Relaxed structures: P4/mmm TiAl(110) on P42/mnm ZnSb2O6(101)

6 cells of TiAl(110) on 2 of ZnSb2O6(101), with [1-12] along [010]; the film is strained by +4.9% and −4.2% in the plane and +0.1% along its normal. The learned potential PET-MAD placed the film on the substrate, for up to three pairs of terminations. DFT then relaxed up to 6 Å on each side of the interface, with the rest of the substrate held and the rest of the film rigid, and the same atoms of each slab alone.

The interface (36 Al, 120 O, 40 Sb, 36 Ti and 20 Zn atoms), relaxed in r2SCAN+rVV10:
252
Lattice="-9.3351 0 0 -4.6675 -10.4047 0 0 0 46.08" pbc="T T F"
O -9.878 -10.145 6.875
O -5.21 -10.145 6.875
O -8.227 -6.68 7.035
O -3.559 -6.68 7.035
Zn -9.175 -8.329 7.279
Zn -4.508 -8.329 7.279
O -10.195 -2.47 8.226
O -5.527 -2.47 8.226
O -10.724 -7.707 8.445
O -6.056 -7.707 8.445
Sb -9.416 -0.681 8.45
Sb -4.749 -0.681 8.45
Sb -11.873 -5.995 8.486
Sb -7.205 -5.995 8.486
O -7.944 -4.211 8.492
O -3.276 -4.211 8.492
O -12.859 -9.495 8.623
O -8.192 -9.495 8.623
O -10.278 -5.274 9.469
O -5.611 -5.274 9.469
Sb -9.342 -3.51 9.698
Sb -4.675 -3.51 9.698
O -8.376 -1.728 9.816
O -3.709 -1.728 9.816
O -5.969 -0.028 9.807
O -1.301 -0.028 9.807
Sb -11.618 -8.724 9.907
Sb -6.951 -8.724 9.907
O -7.935 -6.987 10.01
O -3.268 -6.987 10.01
O -6.06 -2.953 11.069
O -1.392 -2.953 11.069
O -10.257 -8.084 11.159
O -5.59 -8.084 11.159
Zn -9.348 -6.224 11.238
Zn -4.681 -6.224 11.238
Zn -7.016 -1.116 11.214
Zn -2.348 -1.116 11.214
O -8.414 -4.413 11.26
O -3.747 -4.413 11.26
O -12.582 -9.649 11.363
O -7.915 -9.649 11.363
O -10.792 -5.626 12.495
O -6.125 -5.626 12.495
O -5.561 -0.433 12.518
O -0.894 -0.433 12.518
Sb -9.335 -9.044 12.601
Sb -4.668 -9.044 12.601
Sb -7.001 -3.841 12.601
Sb -2.334 -3.841 12.601
O -8.405 -7.303 12.768
O -3.737 -7.303 12.768
O -7.931 -2.1 12.768
O -3.264 -2.1 12.768
O -10.739 -8.369 13.833
O -6.071 -8.369 13.833
O -10.265 -3.166 13.833
O -5.598 -3.166 13.833
Sb -11.669 -6.628 14
Sb -7.001 -6.628 14
Sb -9.335 -1.425 14
Sb -4.668 -1.425 14
O -13.118 -10.04 14.091
O -8.45 -10.04 14.091
O -7.886 -4.838 14.091
O -3.218 -4.838 14.091
O -10.265 -6.043 15.277
O -5.598 -6.043 15.277
O -6.071 -0.841 15.277
O -1.404 -0.841 15.277
Zn -11.669 -9.39 15.386
Zn -7.001 -9.39 15.386
Zn -9.335 -4.188 15.386
Zn -4.667 -4.188 15.386
O -12.599 -7.534 15.495
O -7.931 -7.534 15.495
O -8.405 -2.332 15.495
O -3.738 -2.332 15.495
O -10.22 -8.74 16.682
O -5.552 -8.74 16.682
O -10.784 -3.538 16.682
O -6.117 -3.538 16.682
Sb -9.335 -6.95 16.773
Sb -4.668 -6.95 16.773
Sb -7.001 -1.748 16.773
Sb -2.334 -1.748 16.773
O -8.405 -5.209 16.94
O -3.737 -5.209 16.94
O -7.931 -0.007 16.94
O -3.264 -0.007 16.94
O -10.739 -6.275 18.005
O -6.071 -6.275 18.005
O -5.598 -1.073 18.005
O -0.93 -1.073 18.005
Sb -9.335 -9.736 18.171
Sb -4.668 -9.736 18.171
Sb -7.001 -4.534 18.171
Sb -2.334 -4.534 18.171
O -8.45 -7.946 18.263
O -3.783 -7.946 18.263
O -7.886 -2.744 18.263
O -3.218 -2.744 18.263
O -10.739 -9.152 19.449
O -6.071 -9.152 19.449
O -10.265 -3.95 19.449
O -5.598 -3.95 19.449
Zn -11.669 -7.296 19.558
Zn -7.001 -7.296 19.558
Zn -9.335 -2.094 19.558
Zn -4.668 -2.094 19.558
O -7.931 -5.441 19.667
O -3.264 -5.441 19.667
O -8.405 -0.238 19.667
O -3.737 -0.238 19.667
Sb -11.669 -10.059 20.944
Sb -7.001 -10.059 20.944
O -10.22 -6.646 20.853
O -5.552 -6.646 20.853
Sb -9.335 -4.856 20.944
Sb -4.668 -4.856 20.944
O -6.117 -1.444 20.853
O -1.449 -1.444 20.853
O -12.599 -8.318 21.111
O -7.931 -8.318 21.111
O -8.405 -3.115 21.111
O -3.738 -3.115 21.111
O -10.265 -9.383 22.176
O -5.598 -9.383 22.176
O -10.739 -4.181 22.176
O -6.071 -4.181 22.176
Sb -7.013 -2.437 22.313
Sb -2.315 -2.44 22.295
Sb -9.351 -7.641 22.366
Sb -4.652 -7.64 22.362
O -7.881 -0.639 22.436
O -8.473 -5.85 22.466
O -3.782 -5.848 22.467
O -3.2 -0.652 22.45
O -0.854 -1.86 23.492
O -5.594 -1.84 23.555
Zn -9.356 -10.392 23.678
Zn -4.748 -10.369 23.695
O -6.053 -7.089 23.698
Zn -6.981 -5.252 23.67
Zn -11.613 -5.233 23.725
O -10.715 -7.054 23.79
O -3.186 -3.36 23.802
O -8.427 -8.557 23.89
O -13.099 -8.53 23.94
O -7.877 -3.364 23.881
O -5.527 -4.601 24.936
Sb -4.633 -2.802 24.968
Sb -9.304 -2.692 25.04
O -6.244 -9.806 25.148
O -10.79 -9.68 25.103
O -10.133 -4.505 25.143
O -8.397 -0.945 25.134
Sb -7.031 -7.984 25.171
Sb -11.739 -7.935 25.295
O -7.948 -6.215 25.313
O -3.923 -0.97 25.289
O -3.309 -6.188 25.398
O -1.479 -2.017 26.042
O -6.096 -2.313 26.188
Sb -6.951 -0.533 26.375
Sb -4.763 -5.522 26.538
O -3.716 -3.674 26.458
O -5.753 -7.367 26.591
Sb -9.299 -5.59 26.631
Sb -2.528 -0.4 26.605
O -10.472 -7.184 26.708
O -12.599 -8.756 26.899
O -7.812 -8.715 26.929
O -8.598 -3.067 26.931
Zn -2.075 -3.29 27.349
Zn -6.807 -3.659 27.494
Ti -6.491 -8.099 28.416
O -5.027 -0.59 28.428
Ti -12.595 -9.738 28.611
O -3.198 -5.743 28.629
Ti -9.237 -2.645 28.945
Ti -10.73 -6.56 28.981
O -6.605 -6.334 29.126
Ti -5.122 -4.827 29.225
O -7.634 -1.381 29.155
Al -9.492 -9.327 29.285
Al -8.099 -5.343 29.316
Ti -3.371 -1.299 29.259
Al -5.928 -1.969 29.357
Al -0.984 -0.174 29.369
Al -3.907 -7.302 29.47
Al -2.392 -3.993 29.579
Ti -11.305 -8.291 31.103
Ti -7.503 -9.787 31.239
Al -8.734 -7.307 31.23
Ti -5.981 -6.438 31.169
Ti -9.756 -4.731 31.233
Ti -8.137 -1.148 31.177
Al -4.725 -9.039 31.284
Al -7.046 -3.816 31.332
Ti -4.368 -2.989 31.274
Al -1.534 -2.041 31.278
Al -3.178 -5.653 31.433
Al -5.402 -0.385 31.479
Ti -12.098 -9.902 33.307
Al -9.377 -9.021 33.302
Ti -6.686 -8.139 33.274
Al -3.955 -7.341 33.291
Ti -10.561 -6.459 33.322
Al -7.855 -5.565 33.265
Ti -5.125 -4.729 33.326
Al -2.357 -3.835 33.28
Ti -8.996 -2.931 33.283
Al -6.271 -2.112 33.315
Ti -3.499 -1.236 33.318
Al -0.811 -0.337 33.259
Ti -7.435 -9.906 35.285
Al -4.715 -9.039 35.291
Ti -11.325 -8.172 35.285
Al -8.604 -7.305 35.291
Ti -5.879 -6.438 35.285
Al -3.159 -5.571 35.291
Ti -9.769 -4.704 35.285
Al -7.048 -3.837 35.291
Ti -4.323 -2.97 35.285
Al -1.603 -2.103 35.291
Ti -8.213 -1.236 35.285
Al -5.493 -0.368 35.291
Ti -12.106 -9.906 37.264
Al -9.382 -9.04 37.282
Ti -6.661 -8.172 37.264
Al -3.937 -7.306 37.282
Ti -10.55 -6.438 37.264
Al -7.827 -5.572 37.282
Ti -5.105 -4.704 37.264
Al -2.381 -3.838 37.282
Ti -8.995 -2.97 37.264
Al -6.271 -2.104 37.282
Ti -3.549 -1.235 37.264
Al -0.825 -0.37 37.282
Ti -7.439 -9.906 39.218
Al -4.718 -9.041 39.228
Ti -11.329 -8.172 39.218
Al -8.607 -7.307 39.228
Ti -5.884 -6.437 39.218
Al -3.162 -5.573 39.228
Ti -9.773 -4.703 39.218
Al -7.051 -3.839 39.228
Ti -4.328 -2.969 39.218
Al -1.606 -2.104 39.228
Ti -8.217 -1.235 39.218
Al -5.496 -0.37 39.228

The strained slab of P4/mmm TiAl(110) alone (36 Al and 36 Ti atoms), relaxed in r2SCAN+rVV10:
72
Lattice="-9.3351 0 0 -4.6675 -10.4047 0 0 0 23.04" pbc="T T F"
Ti -12.108 -9.904 6.595
Al -9.385 -9.037 6.573
Ti -6.662 -8.169 6.596
Al -3.939 -7.303 6.573
Ti -10.552 -6.435 6.595
Al -7.829 -5.568 6.573
Ti -5.106 -4.702 6.595
Al -2.383 -3.834 6.573
Ti -8.996 -2.967 6.595
Al -6.273 -2.1 6.573
Ti -3.55 -1.233 6.596
Al -0.828 -0.366 6.573
Al -4.717 -9.036 8.499
Al -8.606 -7.302 8.498
Al -3.161 -5.569 8.498
Al -7.051 -3.834 8.498
Al -1.605 -2.1 8.498
Al -5.495 -0.366 8.498
Ti -7.439 -9.904 8.551
Ti -11.329 -8.17 8.551
Ti -5.883 -6.435 8.551
Ti -9.773 -4.701 8.551
Ti -4.327 -2.967 8.551
Ti -8.217 -1.233 8.551
Ti -12.107 -9.904 10.54
Al -9.384 -9.037 10.522
Ti -6.661 -8.169 10.54
Al -3.938 -7.302 10.522
Ti -10.551 -6.436 10.54
Al -7.828 -5.568 10.522
Ti -5.105 -4.701 10.54
Al -2.383 -3.834 10.522
Ti -8.995 -2.967 10.54
Al -6.272 -2.1 10.522
Ti -3.549 -1.233 10.54
Al -0.827 -0.366 10.522
Ti -7.438 -9.904 12.492
Al -4.717 -9.037 12.497
Ti -11.327 -8.17 12.492
Al -8.607 -7.303 12.497
Ti -5.882 -6.436 12.492
Al -3.162 -5.569 12.497
Ti -9.772 -4.702 12.492
Al -7.051 -3.834 12.497
Ti -4.326 -2.968 12.492
Al -1.606 -2.1 12.497
Ti -8.216 -1.234 12.492
Al -5.495 -0.366 12.497
Ti -12.109 -9.904 14.471
Al -9.385 -9.038 14.489
Ti -6.664 -8.17 14.471
Al -3.94 -7.304 14.489
Ti -10.553 -6.436 14.471
Al -7.829 -5.57 14.489
Ti -5.108 -4.701 14.471
Al -2.384 -3.836 14.489
Ti -8.997 -2.967 14.471
Al -6.274 -2.102 14.489
Ti -3.552 -1.233 14.471
Al -0.828 -0.367 14.489
Ti -7.442 -9.903 16.425
Al -4.72 -9.039 16.435
Ti -11.332 -8.169 16.425
Al -8.61 -7.305 16.435
Ti -5.886 -6.435 16.425
Al -3.164 -5.571 16.435
Ti -9.776 -4.701 16.425
Al -7.054 -3.836 16.435
Ti -4.33 -2.967 16.425
Al -1.609 -2.102 16.435
Ti -8.22 -1.233 16.425
Al -5.498 -0.368 16.435
